Computed properties of Cs4SeS4 (P-43m)

The formula and the starting structure were drawn at random, so another structure may well be more stable.

VASP relaxed the cell in PBEsol, with PBE PAW potentials (S, Se, Cs_sv), a 450 eV cutoff, Gaussian smearing of 0.02 eV. That geometry also served for the hybrid HSE06@PBE (GPAW). A copy was also relaxed with the machine-learned potential PET-MAD-S 1.6.

Computing times, on virtual CPUs of a shared Intel Xeon server
Method | k-points | One run
PBEsol (VASP) | 4×4×4 | not given
r2SCAN (GPAW) | 4×4×4 | 2.8 min on 2 CPUs
HSE06@PBE (GPAW) | 2×2×2 | 44 s on 2 CPUs
PET-MAD-S 1.6 | n/a | 1.3 s on 1 CPU
One run is the wall time to compute the 9-atom cell from scratch, at fixed geometry with those k-points, plus any analysis of its bands, orbitals and charges, which differs between methods.

The formation energy's elemental references include the S8 molecule.

Property | Method and value
Band gap (eV) | PBEsol gives 1.47, HSE06@PBE gives 1.98
Formation energy (eV/atom) | PBEsol gives −0.737, PET-MAD-S 1.6 gives −0.883
Volume per atom (Å³) | PBEsol gives 36.76, PET-MAD-S 1.6 gives 37.79
Mean static permittivity | PBEsol gives 13.1
Bulk modulus (GPa) | PBEsol gives 14, PET-MAD-S 1.6 gives 15
Harmonic-mean electron mass (m_e) | PBEsol gives 2.398
Mean electronic permittivity | PBEsol gives 4.40
Shear modulus (GPa) | PBEsol gives 7, PET-MAD-S 1.6 gives 8

In PBEsol the gap is indirect; the valence edge is mainly S p; the conduction edge is mainly Se p and S p.

At 0 K, PBEsol finds no imaginary vibration at the zone centre, though PET-MAD-S 1.6 finds a vibration that is very soft or unstable.

The crystal is cubic (P-43m). Its primitive cell in extended XYZ format, in Å:
9
Lattice="-4.8905 2.8235 3.9931 0 -5.647 3.9931 4.8905 2.8235 3.9931" pbc="T T T"
S -1.964 -1.134 6.792
S 0 0 3.584
S 0 2.268 6.792
S 1.964 -1.134 6.792
Se 0 0 5.99
Cs -2.818 1.627 4.839
Cs 0 -3.254 4.839
Cs 0 0 9.441
Cs 2.818 1.627 4.839